Relaxed structures: Fr6O2IBr

In Fr6O2IBr, every O atom was replaced by S or Se. Each began in the structure of Fr6O2IBr, and the atoms and the lattice relaxed within its symmetry.

Fr6O2IBr (P-6m2), relaxed in AM05 (VASP):
{"group": "P-6m2", "cell": {"a": 8.245, "c": 7.315}, "sites": [["Br", "1a", 0, 0, 0], ["Fr", "3j", 0.5112, 0.0224, 0], ["Fr", "3k", 0.3553, 0.1776, 0.5], ["I", "1d", "1/3", "2/3", 0.5], ["O", "2i", "2/3", "1/3", 0.2502]]}

Fr6O2IBr (P-6m2), relaxed in MS-PBEl (VASP):
{"group": "P-6m2", "cell": {"a": 8.472, "c": 7.435}, "sites": [["Br", "1a", 0, 0, 0], ["Fr", "3j", 0.5139, 0.0277, 0], ["Fr", "3k", 0.3605, 0.1802, 0.5], ["I", "1d", "1/3", "2/3", 0.5], ["O", "2i", "2/3", "1/3", 0.2502]]}

Fr6O2IBr (P-6m2), relaxed in HSE12 (VASP):
{"group": "P-6m2", "cell": {"a": 8.243, "c": 7.303}, "sites": [["Br", "1a", 0, 0, 0], ["Fr", "3j", 0.5111, 0.0222, 0], ["Fr", "3k", 0.3549, 0.1775, 0.5], ["I", "1d", "1/3", "2/3", 0.5], ["O", "2i", "2/3", "1/3", 0.2502]]}

Fr6O2IBr (P-6m2), relaxed in HSE06 (VASP):
{"group": "P-6m2", "cell": {"a": 8.258, "c": 7.319}, "sites": [["Br", "1a", 0, 0, 0], ["Fr", "3j", 0.511, 0.0219, 0], ["Fr", "3k", 0.3546, 0.1773, 0.5], ["I", "1d", "1/3", "2/3", 0.5], ["O", "2i", "2/3", "1/3", 0.2502]]}

Fr6S2IBr (P-6m2), relaxed in PBEsol (our DFT code):
{"group": "P-6m2", "cell": {"a": 8.429, "c": 8.464}, "sites": [["Br", "1a", 0, 0, 0], ["Fr", "3j", 0.0069, 0.5035, 0], ["Fr", "3k", 0.326, 0.163, 0.5], ["I", "1d", "1/3", "2/3", 0.5], ["S", "2i", "2/3", "1/3", 0.2503]]}

Fr6S2IBr (P-6m2), relaxed in MS-PBEl (VASP):
{"group": "P-6m2", "cell": {"a": 8.923, "c": 8.806}, "sites": [["Br", "1a", 0, 0, 0], ["Fr", "3j", 0.5031, 0.0062, 0], ["Fr", "3k", 0.3392, 0.1696, 0.5], ["I", "1d", "1/3", "2/3", 0.5], ["S", "2i", "2/3", "1/3", 0.2502]]}

Fr6S2IBr (P-6m2), relaxed in HSE12 (VASP):
{"group": "P-6m2", "cell": {"a": 8.656, "c": 8.678}, "sites": [["Br", "1a", 0, 0, 0], ["Fr", "3j", 0.0004, 0.5002, 0], ["Fr", "3k", 0.3326, 0.1663, 0.5], ["I", "1d", "1/3", "2/3", 0.5], ["S", "2i", "2/3", "1/3", 0.2502]]}

Fr6S2IBr (P-6m2), relaxed in HSE06 (VASP):
{"group": "P-6m2", "cell": {"a": 8.677, "c": 8.687}, "sites": [["Br", "1a", 0, 0, 0], ["Fr", "3j", 0.0002, 0.5001, 0], ["Fr", "3k", 0.3328, 0.1664, 0.5], ["I", "1d", "1/3", "2/3", 0.5], ["S", "2i", "2/3", "1/3", 0.2502]]}

Fr6Se2IBr (P-6m2), relaxed in PBEsol (our DFT code):
{"group": "P-6m2", "cell": {"a": 8.534, "c": 8.899}, "sites": [["Br", "1a", 0, 0, 0], ["Fr", "3j", 0.0103, 0.5051, 0], ["Fr", "3k", 0.3226, 0.1613, 0.5], ["I", "1d", "1/3", "2/3", 0.5], ["Se", "2i", "2/3", "1/3", 0.2503]]}

Fr6Se2IBr (P-6m2), relaxed in AM05 (VASP):
{"group": "P-6m2", "cell": {"a": 8.826, "c": 9.074}, "sites": [["Br", "1a", 0, 0, 0], ["Fr", "3j", 0.0014, 0.5007, 0], ["Fr", "3k", 0.3316, 0.1658, 0.5], ["I", "1d", "1/3", "2/3", 0.5], ["Se", "2i", "2/3", "1/3", 0.2502]]}

Fr6Se2IBr (P-6m2), relaxed in MS-PBEl (VASP):
{"group": "P-6m2", "cell": {"a": 9.052, "c": 9.216}, "sites": [["Br", "1a", 0, 0, 0], ["Fr", "3j", 0.5013, 0.0026, 0], ["Fr", "3k", 0.3356, 0.1678, 0.5], ["I", "1d", "1/3", "2/3", 0.5], ["Se", "2i", "2/3", "1/3", 0.2501]]}

Fr6Se2IBr (P-6m2), relaxed in HSE12 (VASP):
{"group": "P-6m2", "cell": {"a": 8.768, "c": 9.114}, "sites": [["Br", "1a", 0, 0, 0], ["Fr", "3j", 0.0038, 0.5019, 0], ["Fr", "3k", 0.3292, 0.1646, 0.5], ["I", "1d", "1/3", "2/3", 0.5], ["Se", "2i", "2/3", "1/3", 0.2502]]}

Fr6Se2IBr (P-6m2), relaxed in HSE06 (VASP):
{"group": "P-6m2", "cell": {"a": 8.788, "c": 9.119}, "sites": [["Br", "1a", 0, 0, 0], ["Fr", "3j", 0.0037, 0.5019, 0], ["Fr", "3k", 0.3293, 0.1647, 0.5], ["I", "1d", "1/3", "2/3", 0.5], ["Se", "2i", "2/3", "1/3", 0.2502]]}
